Relaxed structures from a DFT study of the Si-terminated fluorite NiSi2(111) / about 10 Å of melt-quenched TaN / Si-terminated fluorite NiSi2(111) junction

They can include metastable forms and reference structures, such as a clean host or a free molecule. Learned potentials proposed many of the starting structures, and made any amorphous part.

One of the parted halves (31 N, 30 Ni, 60 Si and 31 Ta atoms), relaxed in r2SCAN with the first 36 atoms held:
152
Lattice="7.6171 0 0 1.9043 9.8949 0 0 0 47" pbc="T T F"
Si 1.062 1.083 35.45
Si 4.87 1.083 35.45
Si 2.966 4.382 35.45
Si 6.775 4.382 35.45
Si 4.87 7.68 35.45
Si 8.679 7.68 35.45
Ni 1.062 3.282 36.228
Ni 4.87 3.282 36.228
Ni 2.966 6.581 36.228
Ni 6.775 6.581 36.228
Ni 4.87 9.879 36.228
Ni 8.679 9.879 36.228
Si 2.966 2.183 37.005
Si 6.775 2.183 37.005
Si 1.062 5.481 37.005
Si 4.87 5.481 37.005
Si 2.966 8.779 37.005
Si 6.775 8.779 37.005
Si 1.062 3.282 38.56
Si 4.87 3.282 38.56
Si 2.966 6.581 38.56
Si 6.775 6.581 38.56
Si 4.87 9.879 38.56
Si 8.679 9.879 38.56
Ni 2.966 2.183 39.337
Ni 6.775 2.183 39.337
Ni 1.062 5.481 39.337
Ni 4.87 5.481 39.337
Ni 2.966 8.779 39.337
Ni 6.775 8.779 39.337
Si 1.062 1.083 40.115
Si 4.87 1.083 40.115
Si 2.966 4.382 40.115
Si 6.775 4.382 40.115
Si 4.87 7.68 40.115
Si 8.679 7.68 40.115
Si 1.898 7.693 15.949
Si 5.683 1.117 16.015
Si 5.776 7.63 16.024
Si 1.954 1.173 16.122
Si 3.809 4.362 16.135
Si 7.574 4.396 16.236
Ni 3.844 6.636 16.53
Ni 0.008 0.023 16.634
Ni 5.766 9.87 16.627
Ni 5.621 3.264 16.748
Ni 7.641 6.554 16.723
Ni 1.899 3.271 17.01
Si 3.831 8.83 17.228
Si 7.529 2.215 17.323
Si 1.998 5.538 17.267
Si 7.678 8.736 17.293
Si 3.822 2.129 17.638
Si 5.648 5.468 17.607
N 2.26 5.585 18.995
Ta 0.512 0.222 19.244
Ta 3.523 7.031 19.216
Ta 5.807 9.621 19.177
Ta 5.997 2.38 19.506
Ta 8.372 4.185 19.455
N 5.644 7.622 19.696
N 5.946 0.325 19.87
N 0.55 2.156 20.022
Ta 7.675 7.816 19.953
N 2.132 8.28 19.973
Ta 2.851 2.476 20.225
N 2.36 0.341 20.272
N 4.637 3.731 20.29
Ta 5.6 5.595 20.405
N 7.637 5.828 20.367
N 3.72 6.606 21.276
N 1.667 3.939 21.388
Ta 5.619 0.279 21.992
N 3.924 1.817 22
N 7.866 7.99 21.977
Ta 2.388 8.088 22.035
N 0.242 0.265 22.058
Ta 7.901 2.338 22.063
Ta 2.498 0.374 22.336
Ta 5.314 3.316 22.281
Ta 8.132 5.495 22.363
N 5.964 5.316 22.496
Ta 2.674 3.234 23.114
Ta 3.906 5.79 23.088
N 6.258 1.74 23.281
N 1.88 6.612 23.489
N 6.125 9.539 23.521
N 3.579 8.855 23.6
N 8.142 3.962 23.813
Ta 7.818 8.006 24.133
Ta 0.144 0.289 24.319
Ta 6.388 5.468 24.541
Ta 4.92 1.296 24.793
Ta 5.076 8.204 24.808
N 3.047 2.35 25.035
N 4.398 6.212 25.136
Ta 1.028 2.808 25.479
N 6.847 1.704 25.563
Ta 4.047 4.082 25.586
Ta 2.347 6.661 25.588
N 7.748 6.608 25.778
N 9.112 8.638 25.822
N 1.501 0.699 26.105
N 2.084 4.72 26.287
N 5.996 4.551 26.48
N 5.23 8.286 26.796
N 4.81 0.76 26.879
Ta 7.335 8.653 26.997
Ta 6.038 2.512 27.121
Ta 2.995 1.598 27.166
Ta 7.866 5.172 27.22
Ta 5.045 6.284 27.247
Ta 3.109 8.967 27.181
N 8.008 3.043 27.468
N 3.025 6.786 27.624
Ta 3.05 4.427 28.212
Si 0.992 3.131 29.111
Si 6.883 6.663 29.127
Si 8.742 9.812 29.065
Si 4.832 9.866 29.245
Si 4.909 3.228 29.437
Si 2.944 6.738 29.362
Ni 6.743 2.104 30.028
Ni 2.916 2.195 30.012
Ni 1.063 5.44 29.955
Ni 4.889 5.555 29.997
Ni 6.793 8.795 29.989
Ni 2.979 8.813 30.108
Si 1.034 1.085 30.788
Si 4.834 1.052 30.775
Si 6.793 4.361 30.756
Si 4.91 7.718 30.771
Si 8.663 7.701 30.771
Si 2.97 4.392 30.862
Si 2.946 2.176 32.321
Si 6.763 2.16 32.326
Si 4.887 5.504 32.306
Si 8.664 5.477 32.283
Si 6.781 8.781 32.311
Si 2.969 8.784 32.369
Ni 1.054 1.09 33.138
Ni 4.849 1.079 33.123
Ni 2.963 4.39 33.127
Ni 6.769 4.374 33.109
Ni 4.885 7.69 33.126
Ni 8.674 7.665 33.113
Si 1.053 3.285 33.899
Si 4.868 3.279 33.897
Si 2.974 6.589 33.894
Si 6.774 6.576 33.9
Si 4.86 9.878 33.904
Si 8.668 9.875 33.892

One of the parted halves (18 Ni and 36 Si atoms), relaxed in r2SCAN with the first 36 atoms held:
54
Lattice="7.6171 0 0 1.9043 9.8949 0 0 0 47" pbc="T T F"
Si 1.904 1.099 6.5
Si 5.713 1.099 6.5
Si 3.809 4.398 6.5
Si 7.617 4.398 6.5
Si 1.904 7.696 6.5
Si 5.713 7.696 6.5
Ni 0 0 7.277
Ni 3.809 0 7.277
Ni 1.904 3.298 7.277
Ni 5.713 3.298 7.277
Ni 3.809 6.597 7.277
Ni 7.617 6.597 7.277
Si 3.809 2.199 8.055
Si 7.617 2.199 8.055
Si 1.904 5.497 8.055
Si 5.713 5.497 8.055
Si 3.809 8.795 8.055
Si 7.617 8.795 8.055
Si 0 0 9.61
Si 3.809 0 9.61
Si 1.904 3.298 9.61
Si 5.713 3.298 9.61
Si 3.809 6.597 9.61
Si 7.617 6.597 9.61
Ni 3.809 2.199 10.387
Ni 7.617 2.199 10.387
Ni 1.904 5.497 10.387
Ni 5.713 5.497 10.387
Ni 3.809 8.795 10.387
Ni 7.617 8.795 10.387
Si 1.904 1.099 11.165
Si 5.713 1.099 11.165
Si 3.809 4.398 11.165
Si 7.617 4.398 11.165
Si 1.904 7.696 11.165
Si 5.713 7.696 11.165
Si 3.813 2.195 12.753
Si 7.622 2.195 12.752
Si 1.909 5.493 12.753
Si 5.717 5.493 12.752
Si 3.813 8.791 12.753
Si 7.621 8.791 12.753
Ni 1.908 1.096 13.451
Ni 5.717 1.096 13.451
Ni 3.813 4.395 13.451
Ni 7.621 4.395 13.451
Ni 1.907 7.693 13.451
Ni 5.716 7.693 13.452
Si 1.907 3.297 14.155
Si 5.716 3.296 14.155
Si 3.811 6.595 14.154
Si 7.619 6.595 14.155
Si 1.907 9.893 14.155
Si 5.715 9.893 14.155

One of the parted halves (31 N, 30 Ni, 60 Si and 31 Ta atoms), relaxed in r2SCAN with the first 36 atoms held:
152
Lattice="7.6171 0 0 1.9043 9.8949 0 0 0 47" pbc="T T F"
Si 0.879 1.266 35.598
Si 4.688 1.266 35.598
Si 2.783 4.565 35.598
Si 6.592 4.565 35.598
Si 4.688 7.863 35.598
Si 8.496 7.863 35.598
Ni 2.783 0.167 36.375
Ni 6.592 0.167 36.375
Ni 0.879 3.465 36.375
Ni 4.688 3.465 36.375
Ni 2.783 6.763 36.375
Ni 6.592 6.763 36.375
Si 2.783 2.366 37.153
Si 6.592 2.366 37.153
Si 4.688 5.664 37.153
Si 8.496 5.664 37.153
Si 2.783 8.962 37.153
Si 6.592 8.962 37.153
Si 2.783 0.167 38.707
Si 6.592 0.167 38.707
Si 0.879 3.465 38.707
Si 4.688 3.465 38.707
Si 2.783 6.763 38.707
Si 6.592 6.763 38.707
Ni 2.783 2.366 39.485
Ni 6.592 2.366 39.485
Ni 4.688 5.664 39.485
Ni 8.496 5.664 39.485
Ni 2.783 8.962 39.485
Ni 6.592 8.962 39.485
Si 0.879 1.266 40.262
Si 4.688 1.266 40.262
Si 2.783 4.565 40.262
Si 6.592 4.565 40.262
Si 4.688 7.863 40.262
Si 8.496 7.863 40.262
Si 1.783 1.06 15.917
Si 3.651 4.434 15.937
Si 5.631 7.716 15.972
Si 5.683 1.098 16.064
Si 7.498 4.38 16.146
Ni 3.613 6.639 16.36
Si 1.687 7.729 16.358
Ni 1.799 3.263 16.576
Ni 5.647 3.326 16.827
Ni 5.664 9.852 16.752
Ni 7.548 0.071 16.853
Ni 7.414 6.534 16.919
Si 3.736 2.27 17.07
Si 5.405 5.591 17.223
Si 1.73 5.432 17.394
Si 3.801 8.687 17.487
Si 7.569 2.293 17.604
Si 7.419 8.684 17.688
Ta 2.152 1.182 18.712
Ta 5.242 1.224 18.912
Ta 3.404 6.523 19.038
Ta 1.853 9.221 19.267
Ta 6.02 4.744 19.532
Ta 8.282 6.633 19.741
Ta 5.334 8.317 19.76
N 3.694 0.419 19.888
N 5.597 2.825 20.081
N 2.279 2.601 20.193
N 4.134 5.051 20.151
Ta 7.668 2.362 20.381
N 0.981 0.513 20.497
N 7.945 4.555 20.468
N 6.375 6.7 20.539
Ta 2.379 4.361 20.926
N 8.409 8.479 20.953
Ta 2.71 0.912 21.769
Ta 2.698 7.876 21.803
Ta 4.809 6.085 21.876
N 4.948 8.383 21.869
Ta 6.692 0.403 22.048
Ta 5.06 2.908 22.141
N 4.708 0.791 22.235
Ta 7.085 7.685 22.385
N 7.119 2.459 22.501
Ta 7.684 4.384 22.596
N 3.741 4.54 22.647
N 2.952 9.692 22.89
N 6.525 5.922 23.256
N 8.968 7.36 23.358
Ta 2.761 3.107 23.76
Ta 4.382 8.59 23.963
N 1.356 4.685 24.145
Ta 2.934 6.047 24.125
N 6.42 0.39 24.162
N 4.75 2.707 24.18
N 6.45 8.456 24.258
Ta 0.729 1.185 24.409
Ta 4.397 0.712 24.595
Ta 8.768 8.537 24.956
Ta 6.163 6.561 25.214
N 3.05 7.726 25.326
N 4.548 5.241 25.37
N 2.39 1.883 25.508
N 7.194 2.567 25.498
Ta 5.428 3.409 25.887
Ta 1.181 3.675 25.938
N 0.356 0.035 26.252
N 7.744 7.649 26.413
N 6.92 4.963 26.541
N 5.034 1.217 26.631
N 2.142 5.322 26.742
N 5.109 7.472 26.848
Ta 7.097 1.415 27.302
Ta 3.971 5.718 27.265
Ta 3.519 8.696 27.274
Ta 3.151 2.015 27.358
Ta 6.347 9.065 27.415
Ta 8.137 6.103 27.506
N 4.35 3.701 27.725
N 1.077 2.709 27.817
Si 2.813 0.176 29.276
Si 6.486 0.095 29.418
Si 0.908 3.365 29.426
Si 4.696 3.499 29.441
Si 2.778 6.914 29.352
Si 6.532 6.823 29.462
Ni 8.507 5.636 30.111
Ni 4.633 5.717 30.146
Ni 2.78 9.034 30.142
Ni 6.573 2.363 30.171
Ni 6.536 8.965 30.234
Ni 2.852 2.338 30.251
Si 0.894 1.293 30.934
Si 2.787 4.552 30.886
Si 6.562 4.583 30.868
Si 8.487 7.859 30.902
Si 4.713 1.246 30.97
Si 4.638 7.893 30.958
Si 8.506 5.65 32.435
Si 2.8 2.356 32.506
Si 6.587 2.366 32.465
Si 4.671 5.673 32.455
Si 2.783 8.988 32.459
Si 6.576 8.968 32.51
Ni 6.585 4.575 33.244
Ni 8.503 7.861 33.238
Ni 0.876 1.279 33.279
Ni 4.703 1.262 33.31
Ni 2.783 4.561 33.267
Ni 4.67 7.868 33.289
Si 2.78 0.174 34.05
Si 6.601 0.163 34.049
Si 0.871 3.477 34.034
Si 4.69 3.471 34.039
Si 2.777 6.756 34.045
Si 6.588 6.766 34.034
